Relaxed structures from a DFT study of an adlayer of atomic I on Si-terminated Mo3Si(110)

They can include metastable forms and reference structures, such as a clean host or a free molecule. Learned potentials proposed many of the starting structures, and made any amorphous part.

A slab (I4Mo48Si24), relaxed in rev-vdW-DF2 with the first 32 atoms held:
76
Lattice="11.9807 0 0 -3.9936 11.2955 0 0 0 22.5" pbc="T T F"
Si 5.99 0 6
Si 9.984 1.412 6
Si 1.997 2.824 6
Si 5.99 4.236 6
Si -1.997 5.648 6
Si 1.997 7.06 6
Si 5.99 8.472 6
Si -1.997 9.884 6
Mo 0.499 0.706 6.865
Mo 3.494 0.706 6.865
Mo -0.499 3.53 6.865
Mo 8.486 3.53 6.865
Mo 4.493 6.354 6.865
Mo 7.488 6.354 6.865
Mo 0.499 9.178 6.865
Mo 3.494 9.178 6.865
Mo 7.987 0.706 7.729
Mo 5.99 2.118 7.729
Mo 3.994 3.53 7.729
Mo 1.997 4.942 7.729
Mo 0 6.354 7.729
Mo -1.997 7.766 7.729
Mo 7.987 9.178 7.729
Mo 5.99 10.589 7.729
Mo 1.498 2.118 8.594
Mo 10.483 2.118 8.594
Mo 6.489 4.942 8.594
Mo 9.485 4.942 8.594
Mo 2.496 7.766 8.594
Mo 5.491 7.766 8.594
Mo -1.498 10.589 8.594
Mo 1.498 10.589 8.594
Si 0.003 0.007 9.443
Si 3.986 1.403 9.445
Si 7.992 2.834 9.441
Si 0.001 4.237 9.439
Si 3.996 5.654 9.443
Si 7.979 7.051 9.445
Si 0.005 8.482 9.441
Si 3.995 9.885 9.439
Mo 9.452 0.607 10.323
Mo 6.553 0.779 10.312
Mo 5.414 3.464 10.318
Mo 2.547 3.617 10.318
Mo 1.465 6.254 10.323
Mo -1.434 6.427 10.312
Mo -2.573 9.112 10.318
Mo 6.54 9.264 10.318
Mo 0.005 2.12 11.13
Mo 9.987 3.525 11.136
Mo 3.999 7.768 11.13
Mo 2 9.172 11.136
Mo 2.003 0.712 11.156
Mo 7.997 4.945 11.168
Mo 5.996 6.359 11.156
Mo 0.01 10.592 11.168
Mo 4.46 2.052 12.115
Mo 7.55 2.197 12.053
Mo 0.401 4.783 12.114
Mo 8.453 7.7 12.116
Mo -0.437 7.845 12.053
Mo 4.395 10.431 12.114
Mo 3.616 5.07 12.152
Mo 7.61 10.717 12.152
Si 6.016 0.073 12.726
Si 9.93 1.393 12.703
Si 2.07 2.889 12.688
Si 5.961 4.159 12.694
Si -1.971 5.721 12.726
Si 1.943 7.041 12.703
Si 6.063 8.536 12.688
Si -2.026 9.806 12.694
I 11.262 0.428 14.856
I -0.653 4.764 14.858
I 3.274 6.075 14.856
I 3.34 10.412 14.858

A slab (I5Mo48Si24), relaxed in rev-vdW-DF2 with the first 32 atoms held:
77
Lattice="11.9807 0 0 -3.9936 11.2955 0 0 0 22.5" pbc="T T F"
Si 5.99 0 6
Si 9.984 1.412 6
Si 1.997 2.824 6
Si 5.99 4.236 6
Si -1.997 5.648 6
Si 1.997 7.06 6
Si 5.99 8.472 6
Si -1.997 9.884 6
Mo 0.499 0.706 6.865
Mo 3.494 0.706 6.865
Mo -0.499 3.53 6.865
Mo 8.486 3.53 6.865
Mo 4.493 6.354 6.865
Mo 7.488 6.354 6.865
Mo 0.499 9.178 6.865
Mo 3.494 9.178 6.865
Mo 7.987 0.706 7.729
Mo 5.99 2.118 7.729
Mo 3.994 3.53 7.729
Mo 1.997 4.942 7.729
Mo 0 6.354 7.729
Mo -1.997 7.766 7.729
Mo 7.987 9.178 7.729
Mo 5.99 10.589 7.729
Mo 1.498 2.118 8.594
Mo 10.483 2.118 8.594
Mo 6.489 4.942 8.594
Mo 9.485 4.942 8.594
Mo 2.496 7.766 8.594
Mo 5.491 7.766 8.594
Mo -1.498 10.589 8.594
Mo 1.498 10.589 8.594
Si 3.981 1.412 9.439
Si 7.998 2.835 9.447
Si -0.008 4.233 9.446
Si 3.988 5.652 9.444
Si 7.987 7.05 9.444
Si -0.008 8.466 9.446
Si 3.994 9.882 9.435
Si 0.003 0.009 9.452
Mo 9.451 0.609 10.323
Mo 6.56 0.782 10.304
Mo 5.415 3.466 10.311
Mo 2.525 3.632 10.317
Mo 1.445 6.266 10.323
Mo -1.424 6.415 10.325
Mo -2.558 9.11 10.321
Mo 6.532 9.273 10.311
Mo 0.003 2.121 11.135
Mo 5.988 6.356 11.127
Mo 3.992 7.764 11.141
Mo 1.99 9.174 11.118
Mo 0.012 10.597 11.134
Mo 2.002 0.71 11.159
Mo 9.983 3.526 11.151
Mo 7.98 4.936 11.174
Mo 4.458 2.039 12.06
Mo 7.528 2.196 12.059
Mo 8.418 7.676 12.055
Mo -0.396 7.908 12.116
Mo 4.393 10.428 12.107
Mo 0.401 4.778 12.162
Mo 3.583 5.096 12.153
Mo 7.609 10.704 12.171
Si 6.008 0.061 12.714
Si 9.917 1.386 12.708
Si 2.072 2.896 12.689
Si 5.96 4.165 12.73
Si -1.983 5.729 12.716
Si 1.938 6.99 12.681
Si 6.063 8.535 12.681
Si -2.042 9.852 12.729
I 3.327 10.359 14.838
I 11.263 0.42 14.856
I -0.609 4.775 14.881
I 4.657 5.175 14.882
I -0.778 8.934 14.868

A slab (I5Mo48Si24), relaxed in rev-vdW-DF2 with the first 32 atoms held:
77
Lattice="11.9807 0 0 -3.9936 11.2955 0 0 0 22.5" pbc="T T F"
Si 5.99 0 6
Si 9.984 1.412 6
Si 1.997 2.824 6
Si 5.99 4.236 6
Si -1.997 5.648 6
Si 1.997 7.06 6
Si 5.99 8.472 6
Si -1.997 9.884 6
Mo 0.499 0.706 6.865
Mo 3.494 0.706 6.865
Mo -0.499 3.53 6.865
Mo 8.486 3.53 6.865
Mo 4.493 6.354 6.865
Mo 7.488 6.354 6.865
Mo 0.499 9.178 6.865
Mo 3.494 9.178 6.865
Mo 7.987 0.706 7.729
Mo 5.99 2.118 7.729
Mo 3.994 3.53 7.729
Mo 1.997 4.942 7.729
Mo 0 6.354 7.729
Mo -1.997 7.766 7.729
Mo 7.987 9.178 7.729
Mo 5.99 10.589 7.729
Mo 1.498 2.118 8.594
Mo 10.483 2.118 8.594
Mo 6.489 4.942 8.594
Mo 9.485 4.942 8.594
Mo 2.496 7.766 8.594
Mo 5.491 7.766 8.594
Mo -1.498 10.589 8.594
Mo 1.498 10.589 8.594
Si 11.976 0.002 9.447
Si 3.986 1.414 9.438
Si -0.007 4.226 9.44
Si 3.994 5.643 9.448
Si 7.979 7.055 9.43
Si -0.002 8.475 9.45
Si 3.983 9.885 9.431
Si 7.984 2.826 9.453
Mo 9.42 0.634 10.328
Mo 6.524 0.802 10.317
Mo 5.436 3.447 10.332
Mo 2.567 3.602 10.326
Mo 1.437 6.28 10.317
Mo -1.441 6.437 10.309
Mo -2.554 9.1 10.325
Mo 6.548 9.263 10.308
Mo 1.983 0.691 11.134
Mo -0.006 2.107 11.141
Mo 7.987 4.944 11.126
Mo 5.989 6.362 11.146
Mo 3.996 7.774 11.12
Mo -0.005 10.586 11.13
Mo 9.978 3.53 11.153
Mo 1.99 9.174 11.151
Mo 0.424 4.848 12.048
Mo 8.398 7.662 12.045
Mo 4.407 10.49 12.046
Mo 4.379 1.946 12.117
Mo 3.614 5.095 12.131
Mo 7.603 2.241 12.178
Mo -0.396 7.865 12.161
Mo 7.587 10.698 12.165
Si 6.052 0.074 12.686
Si 9.933 1.379 12.729
Si 1.982 2.894 12.701
Si 5.949 4.209 12.705
Si -1.949 5.727 12.685
Si 1.952 7.022 12.72
Si 6.035 8.554 12.682
Si -2.045 9.856 12.719
I 3.34 1.95 14.823
I 11.185 0.449 14.895
I 7.25 3.272 14.877
I 3.245 6.095 14.867
I -0.791 8.926 14.88

A slab (I5Mo48Si24), relaxed in rev-vdW-DF2 with the first 32 atoms held:
77
Lattice="11.9807 0 0 -3.9936 11.2955 0 0 0 22.5" pbc="T T F"
Si 5.99 0 6
Si 9.984 1.412 6
Si 1.997 2.824 6
Si 5.99 4.236 6
Si -1.997 5.648 6
Si 1.997 7.06 6
Si 5.99 8.472 6
Si -1.997 9.884 6
Mo 0.499 0.706 6.865
Mo 3.494 0.706 6.865
Mo -0.499 3.53 6.865
Mo 8.486 3.53 6.865
Mo 4.493 6.354 6.865
Mo 7.488 6.354 6.865
Mo 0.499 9.178 6.865
Mo 3.494 9.178 6.865
Mo 7.987 0.706 7.729
Mo 5.99 2.118 7.729
Mo 3.994 3.53 7.729
Mo 1.997 4.942 7.729
Mo 0 6.354 7.729
Mo -1.997 7.766 7.729
Mo 7.987 9.178 7.729
Mo 5.99 10.589 7.729
Mo 1.498 2.118 8.594
Mo 10.483 2.118 8.594
Mo 6.489 4.942 8.594
Mo 9.485 4.942 8.594
Mo 2.496 7.766 8.594
Mo 5.491 7.766 8.594
Mo -1.498 10.589 8.594
Mo 1.498 10.589 8.594
Si 11.977 0.002 9.446
Si 3.99 1.412 9.426
Si -0.003 4.226 9.445
Si 3.989 5.654 9.437
Si 7.999 7.053 9.438
Si -0.015 8.463 9.44
Si 4.001 9.885 9.425
Si 7.987 2.846 9.451
Mo 9.421 0.651 10.32
Mo 6.538 0.822 10.309
Mo 5.415 3.447 10.335
Mo 2.568 3.613 10.325
Mo 1.42 6.258 10.321
Mo -1.439 6.415 10.329
Mo -2.55 9.088 10.319
Mo 6.563 9.252 10.312
Mo 2.003 0.696 11.132
Mo 0.006 2.134 11.136
Mo 5.99 6.371 11.109
Mo 4 7.76 11.146
Mo 1.992 9.183 11.078
Mo 0.003 10.606 11.116
Mo 9.991 3.53 11.198
Mo 7.987 4.928 11.162
Mo 4.42 10.484 12.028
Mo 8.373 7.59 12.122
Mo 7.593 10.731 12.125
Mo 4.45 1.996 12.206
Mo 7.533 2.213 12.188
Mo 0.463 4.822 12.206
Mo 3.545 5.078 12.18
Mo -0.384 7.919 12.156
Si 2.063 2.782 12.648
Si 5.928 4.301 12.649
Si 1.946 7.106 12.624
Si 2.064 11.246 12.64
Si 9.913 1.367 12.742
Si -1.914 5.742 12.708
Si 6.009 8.567 12.713
Si -2.053 9.849 12.694
I 5.969 2.358 14.714
I 2.02 4.97 14.727
I 7.374 7.51 14.848
I 11.276 0.449 14.866
I -0.701 8.942 14.87

A slab (I5Mo48Si24), relaxed in rev-vdW-DF2 with the first 32 atoms held:
77
Lattice="11.9807 0 0 -3.9936 11.2955 0 0 0 22.5" pbc="T T F"
Si 5.99 0 6
Si 9.984 1.412 6
Si 1.997 2.824 6
Si 5.99 4.236 6
Si -1.997 5.648 6
Si 1.997 7.06 6
Si 5.99 8.472 6
Si -1.997 9.884 6
Mo 0.499 0.706 6.865
Mo 3.494 0.706 6.865
Mo -0.499 3.53 6.865
Mo 8.486 3.53 6.865
Mo 4.493 6.354 6.865
Mo 7.488 6.354 6.865
Mo 0.499 9.178 6.865
Mo 3.494 9.178 6.865
Mo 7.987 0.706 7.729
Mo 5.99 2.118 7.729
Mo 3.994 3.53 7.729
Mo 1.997 4.942 7.729
Mo 0 6.354 7.729
Mo -1.997 7.766 7.729
Mo 7.987 9.178 7.729
Mo 5.99 10.589 7.729
Mo 1.498 2.118 8.594
Mo 10.483 2.118 8.594
Mo 6.489 4.942 8.594
Mo 9.485 4.942 8.594
Mo 2.496 7.766 8.594
Mo 5.491 7.766 8.594
Mo -1.498 10.589 8.594
Mo 1.498 10.589 8.594
Si 3.987 1.412 9.439
Si 7.992 2.835 9.442
Si -0.01 4.23 9.442
Si 3.986 5.647 9.437
Si 7.981 7.057 9.436
Si 3.986 9.878 9.436
Si -3.99 11.292 9.446
Si -0.004 8.476 9.455
Mo 9.434 0.623 10.311
Mo 6.527 0.805 10.316
Mo 5.421 3.454 10.317
Mo 2.571 3.6 10.325
Mo 1.432 6.285 10.318
Mo -1.466 6.449 10.317
Mo -2.549 9.093 10.33
Mo 6.568 9.248 10.319
Mo 1.999 0.711 11.138
Mo 0.001 2.116 11.136
Mo 7.978 4.929 11.15
Mo 5.979 6.342 11.12
Mo 3.995 7.767 11.131
Mo 0.002 10.597 11.134
Mo 9.977 3.518 11.164
Mo 1.999 9.181 11.155
Mo 7.534 2.174 12.117
Mo 0.425 4.852 12.05
Mo 3.606 5.095 12.113
Mo 8.369 7.581 12.116
Mo 4.433 10.508 12.051
Mo 7.6 10.732 12.129
Mo 4.409 1.974 12.151
Mo -0.383 7.878 12.17
Si 6.043 0.061 12.693
Si 9.921 1.364 12.724
Si 1.987 2.897 12.702
Si 5.948 4.149 12.687
Si -1.928 5.718 12.686
Si 1.943 7.023 12.726
Si 5.982 8.533 12.697
Si -2.042 9.861 12.699
I 7.343 7.57 14.825
I 11.25 0.422 14.864
I 3.335 1.97 14.855
I 3.226 6.111 14.865
I -0.747 8.927 14.862

A slab (I6Mo48Si24), relaxed in rev-vdW-DF2 with the first 32 atoms held:
78
Lattice="11.9807 0 0 -3.9936 11.2955 0 0 0 22.5" pbc="T T F"
Si 5.99 0 6
Si 9.984 1.412 6
Si 1.997 2.824 6
Si 5.99 4.236 6
Si -1.997 5.648 6
Si 1.997 7.06 6
Si 5.99 8.472 6
Si -1.997 9.884 6
Mo 0.499 0.706 6.865
Mo 3.494 0.706 6.865
Mo -0.499 3.53 6.865
Mo 8.486 3.53 6.865
Mo 4.493 6.354 6.865
Mo 7.488 6.354 6.865
Mo 0.499 9.178 6.865
Mo 3.494 9.178 6.865
Mo 7.987 0.706 7.729
Mo 5.99 2.118 7.729
Mo 3.994 3.53 7.729
Mo 1.997 4.942 7.729
Mo 0 6.354 7.729
Mo -1.997 7.766 7.729
Mo 7.987 9.178 7.729
Mo 5.99 10.589 7.729
Mo 1.498 2.118 8.594
Mo 10.483 2.118 8.594
Mo 6.489 4.942 8.594
Mo 9.485 4.942 8.594
Mo 2.496 7.766 8.594
Mo 5.491 7.766 8.594
Mo -1.498 10.589 8.594
Mo 1.498 10.589 8.594
Si 3.988 1.413 9.432
Si -0.007 4.233 9.437
Si 3.992 5.643 9.444
Si 7.981 7.061 9.432
Si 3.986 9.881 9.437
Si 7.985 11.291 9.445
Si 7.984 2.829 9.451
Si -0.003 8.476 9.451
Mo 9.42 0.637 10.317
Mo 6.524 0.803 10.315
Mo 5.438 3.444 10.329
Mo 2.571 3.603 10.32
Mo 1.433 6.284 10.317
Mo -1.463 6.451 10.315
Mo -2.549 9.092 10.329
Mo 6.564 9.251 10.321
Mo 1.992 0.702 11.129
Mo 0.002 2.117 11.132
Mo 7.986 4.941 11.127
Mo 5.986 6.35 11.129
Mo 3.995 7.765 11.132
Mo -0.001 10.589 11.127
Mo 9.982 3.53 11.152
Mo 1.995 9.177 11.152
Mo 0.426 4.85 12.05
Mo 4.42 10.498 12.05
Mo 4.378 1.942 12.117
Mo 3.606 5.089 12.128
Mo 8.372 7.59 12.117
Mo 7.599 10.737 12.128
Mo 7.605 2.228 12.171
Mo -0.382 7.876 12.171
Si 6.057 0.071 12.687
Si 9.935 1.374 12.724
Si 1.987 2.897 12.699
Si 5.945 4.212 12.696
Si -1.93 5.719 12.687
Si 1.948 7.021 12.724
Si 5.98 8.544 12.699
Si -2.042 9.859 12.696
I 3.343 1.945 14.825
I 7.337 7.593 14.825
I 11.204 0.433 14.871
I 7.237 3.275 14.861
I 3.217 6.081 14.871
I -0.75 8.923 14.861

A slab (I6Mo48Si24), relaxed in rev-vdW-DF2 with the first 32 atoms held:
78
Lattice="11.9807 0 0 -3.9936 11.2955 0 0 0 22.5" pbc="T T F"
Si 5.99 0 6
Si 9.984 1.412 6
Si 1.997 2.824 6
Si 5.99 4.236 6
Si -1.997 5.648 6
Si 1.997 7.06 6
Si 5.99 8.472 6
Si -1.997 9.884 6
Mo 0.499 0.706 6.865
Mo 3.494 0.706 6.865
Mo -0.499 3.53 6.865
Mo 8.486 3.53 6.865
Mo 4.493 6.354 6.865
Mo 7.488 6.354 6.865
Mo 0.499 9.178 6.865
Mo 3.494 9.178 6.865
Mo 7.987 0.706 7.729
Mo 5.99 2.118 7.729
Mo 3.994 3.53 7.729
Mo 1.997 4.942 7.729
Mo 0 6.354 7.729
Mo -1.997 7.766 7.729
Mo 7.987 9.178 7.729
Mo 5.99 10.589 7.729
Mo 1.498 2.118 8.594
Mo 10.483 2.118 8.594
Mo 6.489 4.942 8.594
Mo 9.485 4.942 8.594
Mo 2.496 7.766 8.594
Mo 5.491 7.766 8.594
Mo -1.498 10.589 8.594
Mo 1.498 10.589 8.594
Si 3.989 1.402 9.436
Si 7.987 2.821 9.446
Si -0.009 4.238 9.426
Si 3.988 5.65 9.442
Si 7.977 7.07 9.438
Si -0.007 8.475 9.449
Si 3.992 9.881 9.444
Si 7.985 11.293 9.447
Mo 9.426 0.625 10.325
Mo 6.562 0.776 10.322
Mo 5.432 3.451 10.315
Mo 2.554 3.615 10.305
Mo 1.433 6.278 10.326
Mo -1.461 6.453 10.315
Mo -2.559 9.1 10.332
Mo 6.539 9.265 10.333
Mo 2 0.714 11.146
Mo 0.008 2.13 11.115
Mo 9.985 3.539 11.142
Mo 7.989 4.949 11.12
Mo 5.978 6.336 11.13
Mo 3.984 7.75 11.135
Mo 1.989 9.165 11.135
Mo 0 10.582 11.14
Mo 4.417 2.02 12.049
Mo 0.409 4.836 12.044
Mo 7.606 2.261 12.123
Mo 8.372 7.597 12.113
Mo 4.385 10.422 12.13
Mo 7.623 10.762 12.138
Mo 3.594 5.037 12.155
Mo -0.385 7.884 12.173
Si 5.986 0.07 12.705
Si 9.941 1.388 12.698
Si 2.047 2.903 12.683
Si 5.944 4.202 12.714
Si -1.935 5.726 12.686
Si 1.946 7.03 12.723
Si 5.98 8.524 12.698
Si -2.047 9.85 12.709
I 11.261 0.46 14.849
I 7.29 7.62 14.829
I 3.36 10.427 14.834
I 7.224 3.269 14.857
I 3.181 6.088 14.882
I -0.758 8.915 14.879

A slab (I6Mo48Si24), relaxed in rev-vdW-DF2 with the first 32 atoms held:
78
Lattice="11.9807 0 0 -3.9936 11.2955 0 0 0 22.5" pbc="T T F"
Si 5.99 0 6
Si 9.984 1.412 6
Si 1.997 2.824 6
Si 5.99 4.236 6
Si -1.997 5.648 6
Si 1.997 7.06 6
Si 5.99 8.472 6
Si -1.997 9.884 6
Mo 0.499 0.706 6.865
Mo 3.494 0.706 6.865
Mo -0.499 3.53 6.865
Mo 8.486 3.53 6.865
Mo 4.493 6.354 6.865
Mo 7.488 6.354 6.865
Mo 0.499 9.178 6.865
Mo 3.494 9.178 6.865
Mo 7.987 0.706 7.729
Mo 5.99 2.118 7.729
Mo 3.994 3.53 7.729
Mo 1.997 4.942 7.729
Mo 0 6.354 7.729
Mo -1.997 7.766 7.729
Mo 7.987 9.178 7.729
Mo 5.99 10.589 7.729
Mo 1.498 2.118 8.594
Mo 10.483 2.118 8.594
Mo 6.489 4.942 8.594
Mo 9.485 4.942 8.594
Mo 2.496 7.766 8.594
Mo 5.491 7.766 8.594
Mo -1.498 10.589 8.594
Mo 1.498 10.589 8.594
Si 11.973 0.013 9.441
Si 3.99 1.414 9.449
Si 7.98 2.821 9.445
Si 0.012 4.234 9.436
Si 3.984 5.645 9.441
Si 7.985 7.059 9.432
Si 3.985 9.883 9.425
Si 0.005 8.477 9.451
Mo 9.407 0.615 10.338
Mo 6.548 0.778 10.324
Mo 5.427 3.446 10.32
Mo 2.542 3.613 10.33
Mo 1.442 6.28 10.326
Mo -1.417 6.432 10.312
Mo -2.561 9.109 10.315
Mo 6.532 9.284 10.31
Mo 1.984 0.679 11.146
Mo 9.987 3.558 11.097
Mo 7.989 4.946 11.129
Mo 5.985 6.339 11.118
Mo 4.002 7.792 11.115
Mo 0.004 10.594 11.129
Mo -0.005 2.098 11.155
Mo 2.018 9.205 11.165
Mo 8.414 7.664 12.041
Mo 4.387 1.95 12.121
Mo 7.596 2.277 12.146
Mo 0.392 4.773 12.125
Mo 3.622 5.108 12.128
Mo -0.385 7.917 12.125
Mo 4.451 10.477 12.213
Mo 7.54 10.67 12.171
Si 9.941 1.485 12.633
Si 6.05 8.433 12.644
Si 6.062 0.091 12.703
Si 2.003 2.886 12.704
Si 5.926 4.194 12.701
Si -1.988 5.733 12.702
Si 1.954 7.045 12.695
Si -2.063 9.844 12.733
I 5.992 10.945 14.71
I 3.287 1.966 14.847
I -0.63 4.729 14.829
I 3.274 6.125 14.839
I 7.256 3.255 14.878
I -0.73 8.894 14.861

A slab (I6Mo48Si24), relaxed in rev-vdW-DF2 with the first 32 atoms held:
78
Lattice="11.9807 0 0 -3.9936 11.2955 0 0 0 22.5" pbc="T T F"
Si 5.99 0 6
Si 9.984 1.412 6
Si 1.997 2.824 6
Si 5.99 4.236 6
Si -1.997 5.648 6
Si 1.997 7.06 6
Si 5.99 8.472 6
Si -1.997 9.884 6
Mo 0.499 0.706 6.865
Mo 3.494 0.706 6.865
Mo -0.499 3.53 6.865
Mo 8.486 3.53 6.865
Mo 4.493 6.354 6.865
Mo 7.488 6.354 6.865
Mo 0.499 9.178 6.865
Mo 3.494 9.178 6.865
Mo 7.987 0.706 7.729
Mo 5.99 2.118 7.729
Mo 3.994 3.53 7.729
Mo 1.997 4.942 7.729
Mo 0 6.354 7.729
Mo -1.997 7.766 7.729
Mo 7.987 9.178 7.729
Mo 5.99 10.589 7.729
Mo 1.498 2.118 8.594
Mo 10.483 2.118 8.594
Mo 6.489 4.942 8.594
Mo 9.485 4.942 8.594
Mo 2.496 7.766 8.594
Mo 5.491 7.766 8.594
Mo -1.498 10.589 8.594
Mo 1.498 10.589 8.594
Si 0.006 0.002 9.445
Si 3.983 1.409 9.434
Si 7.991 2.831 9.432
Si -0.007 4.244 9.437
Si 3.982 5.654 9.437
Si 7.986 7.062 9.449
Si -0.006 8.474 9.449
Si 3.998 9.882 9.441
Mo 9.448 0.607 10.313
Mo 6.556 0.784 10.309
Mo 5.406 3.46 10.314
Mo 2.536 3.628 10.319
Mo 1.432 6.275 10.334
Mo -1.45 6.441 10.327
Mo -2.559 9.105 10.33
Mo 6.55 9.258 10.326
Mo 0.009 2.126 11.121
Mo 9.981 3.52 11.13
Mo 7.977 4.927 11.146
Mo 5.975 6.338 11.122
Mo 3.988 7.761 11.133
Mo 2 9.182 11.129
Mo 0.019 10.609 11.138
Mo 2.016 0.726 11.152
Mo 7.548 2.204 12.05
Mo 4.457 2.054 12.118
Mo 0.379 4.762 12.118
Mo 3.604 5.07 12.149
Mo 8.378 7.595 12.127
Mo -0.38 7.925 12.129
Mo 4.403 10.439 12.122
Mo 7.625 10.754 12.133
Si 6.01 0.069 12.717
Si 9.924 1.386 12.698
Si 2.069 2.898 12.691
Si 5.949 4.163 12.693
Si -1.992 5.712 12.702
Si 1.938 7.046 12.701
Si 5.993 8.52 12.695
Si -2.042 9.861 12.703
I 11.288 0.427 14.833
I -0.693 4.776 14.842
I 7.307 7.595 14.833
I -0.751 8.924 14.848
I 3.211 6.109 14.857
I 3.349 10.448 14.852

A slab (I8Mo48Si24), relaxed in rev-vdW-DF2 with the first 32 atoms held:
80
Lattice="11.9807 0 0 -3.9936 11.2955 0 0 0 22.5" pbc="T T F"
Si 5.99 0 6
Si 9.984 1.412 6
Si 1.997 2.824 6
Si 5.99 4.236 6
Si -1.997 5.648 6
Si 1.997 7.06 6
Si 5.99 8.472 6
Si -1.997 9.884 6
Mo 0.499 0.706 6.865
Mo 3.494 0.706 6.865
Mo -0.499 3.53 6.865
Mo 8.486 3.53 6.865
Mo 4.493 6.354 6.865
Mo 7.488 6.354 6.865
Mo 0.499 9.178 6.865
Mo 3.494 9.178 6.865
Mo 7.987 0.706 7.729
Mo 5.99 2.118 7.729
Mo 3.994 3.53 7.729
Mo 1.997 4.942 7.729
Mo 0 6.354 7.729
Mo -1.997 7.766 7.729
Mo 7.987 9.178 7.729
Mo 5.99 10.589 7.729
Mo 1.498 2.118 8.594
Mo 10.483 2.118 8.594
Mo 6.489 4.942 8.594
Mo 9.485 4.942 8.594
Mo 2.496 7.766 8.594
Mo 5.491 7.766 8.594
Mo -1.498 10.589 8.594
Mo 1.498 10.589 8.594
Si 11.975 0 9.44
Si 3.992 1.417 9.439
Si 7.981 2.824 9.44
Si -0.002 4.242 9.439
Si 3.987 5.648 9.44
Si 7.986 7.065 9.44
Si -0.006 8.472 9.439
Si 3.992 9.89 9.439
Mo 9.419 0.627 10.324
Mo 6.542 0.795 10.323
Mo 5.425 3.451 10.323
Mo 2.548 3.618 10.323
Mo 1.431 6.275 10.324
Mo -1.445 6.442 10.324
Mo -2.562 9.099 10.324
Mo 6.542 9.266 10.324
Mo 1.996 0.704 11.124
Mo 0.002 2.12 11.124
Mo 9.984 3.528 11.123
Mo 7.989 4.943 11.124
Mo 5.99 6.352 11.124
Mo 3.996 7.767 11.124
Mo 1.997 9.176 11.123
Mo 0.002 10.59 11.124
Mo 4.387 1.949 12.127
Mo 7.613 2.275 12.127
Mo 0.393 4.77 12.128
Mo 3.619 5.098 12.127
Mo 8.38 7.594 12.128
Mo -0.373 7.924 12.127
Mo 4.386 10.418 12.128
Mo 7.614 10.747 12.127
Si 5.997 0.059 12.696
Si 9.931 1.387 12.695
Si 2.006 2.883 12.696
Si 5.937 4.209 12.696
Si -1.99 5.705 12.696
Si 1.945 7.035 12.696
Si 5.997 8.53 12.696
Si -2.049 9.859 12.695
I 11.223 0.446 14.839
I 3.321 1.977 14.841
I 7.23 3.272 14.839
I -0.673 4.801 14.839
I 3.237 6.096 14.839
I 7.313 7.624 14.839
I -0.757 8.917 14.839
I 3.32 10.448 14.839

A slab (I8Mo48Si24), relaxed in rev-vdW-DF2 with the first 32 atoms held:
80
Lattice="11.9807 0 0 -3.9936 11.2955 0 0 0 22.5" pbc="T T F"
Si 5.99 0 6
Si 9.984 1.412 6
Si 1.997 2.824 6
Si 5.99 4.236 6
Si -1.997 5.648 6
Si 1.997 7.06 6
Si 5.99 8.472 6
Si -1.997 9.884 6
Mo 0.499 0.706 6.865
Mo 3.494 0.706 6.865
Mo -0.499 3.53 6.865
Mo 8.486 3.53 6.865
Mo 4.493 6.354 6.865
Mo 7.488 6.354 6.865
Mo 0.499 9.178 6.865
Mo 3.494 9.178 6.865
Mo 7.987 0.706 7.729
Mo 5.99 2.118 7.729
Mo 3.994 3.53 7.729
Mo 1.997 4.942 7.729
Mo 0 6.354 7.729
Mo -1.997 7.766 7.729
Mo 7.987 9.178 7.729
Mo 5.99 10.589 7.729
Mo 1.498 2.118 8.594
Mo 10.483 2.118 8.594
Mo 6.489 4.942 8.594
Mo 9.485 4.942 8.594
Mo 2.496 7.766 8.594
Mo 5.491 7.766 8.594
Mo -1.498 10.589 8.594
Mo 1.498 10.589 8.594
Si 4.005 1.402 9.448
Si 7.986 2.818 9.43
Si 0.002 4.242 9.43
Si 3.982 5.658 9.448
Si 7.987 7.067 9.429
Si 7.988 11.288 9.429
Si 0.011 8.473 9.453
Si 3.983 9.882 9.453
Mo 9.409 0.609 10.324
Mo 6.562 0.767 10.335
Mo 5.423 3.451 10.312
Mo 2.565 3.609 10.312
Mo 1.425 6.292 10.335
Mo -1.422 6.451 10.324
Mo -2.533 9.078 10.323
Mo 6.526 9.277 10.322
Mo 1.999 0.714 11.108
Mo -0.001 2.11 11.098
Mo 9.984 3.53 11.107
Mo 7.989 4.95 11.098
Mo 5.988 6.346 11.108
Mo 4.01 7.79 11.142
Mo -0.017 10.566 11.142
Mo 1.997 9.178 11.193
Mo 4.352 1.99 12.126
Mo 7.636 2.29 12.098
Mo 0.351 4.77 12.098
Mo 3.635 5.07 12.126
Mo 8.39 7.572 12.087
Mo 7.584 10.784 12.087
Mo -0.386 7.914 12.312
Mo 4.379 10.441 12.312
Si 6.013 0.04 12.708
Si 9.937 1.349 12.662
Si 2.042 2.868 12.695
Si 5.945 4.191 12.695
Si -1.95 5.711 12.662
Si 1.974 7.021 12.708
Si 6.006 8.513 12.689
Si -2.012 9.843 12.689
I 7.263 7.46 14.748
I -3.27 10.895 14.748
I 4.631 0.848 14.785
I 7.455 3.379 14.783
I 0.531 3.681 14.783
I 3.356 6.213 14.785
I -0.371 7.966 15.09
I 4.365 10.39 15.089
